Relaxed surfaces of AcSnGe (Cmcm)

Miller indices refer to the conventional cell with roughly a = 4.5 Å, b = 19.3 Å, c = 4.2 Å. A slab's termination, or an adsorbate's site, needn't be the most stable one. Unless it was free, the lattice is the bulk crystal's, which may come from another functional.

A (010) slab with Sn4 beyond the crystal's formula (Ac2Ge2Sn6), relaxed in r2SCAN:
10
Lattice="4.1473 0 0 0 4.4756 0 0 0 31.2924" pbc="T T F"
Sn 3.11 0 8.67
Sn 3.11 2.238 10.79
Sn 1.037 0 10.936
Ac 1.037 2.238 13.725
Ge 3.11 0 14.88
Ge 1.037 0 16.412
Ac 3.11 2.238 17.567
Sn 3.11 0 20.356
Sn 1.037 2.238 20.502
Sn 1.037 0 22.622

A (010) slab with Ge2 beyond the crystal's formula (Ac6Ge8Sn6), relaxed in r2SCAN:
20
Lattice="6.1017 0 0 0.4639 6.084 0 0 0 29.4061" pbc="T T F"
Ac 3.988 2.282 8.214
Sn 1.169 5.324 8.709
Ge 0.937 2.282 9.067
Ge 4.219 5.324 9.066
Ge 2.357 0.77 10.678
Ge 5.618 3.793 10.678
Ac 5.405 0.754 11.869
Ac 2.57 3.809 11.869
Sn 0.937 2.282 14.569
Sn 4.219 5.324 14.576
Sn 3.988 2.282 14.838
Sn 1.169 5.324 14.83
Ac 2.354 0.754 17.538
Ac 5.621 3.809 17.538
Ge 5.408 0.77 18.728
Ge 2.567 3.793 18.728
Ge 3.988 2.282 20.339
Ge 1.169 5.324 20.34
Sn 4.219 5.324 20.697
Ac 0.937 2.282 21.192

A (010) slab with Ge2Sn2 beyond the crystal's formula (Ac2Ge4Sn4), relaxed in r2SCAN:
10
Lattice="4.1473 0 0 0 4.4756 0 0 0 29.4061" pbc="T T F"
Sn 1.037 0 8.605
Ge 3.11 2.238 8.965
Ge 1.037 2.238 10.642
Ac 3.11 0 11.855
Sn 3.11 2.238 14.586
Sn 1.037 0 14.82
Ac 1.037 2.238 17.551
Ge 3.11 0 18.764
Ge 1.037 0 20.441
Sn 3.11 2.238 20.801
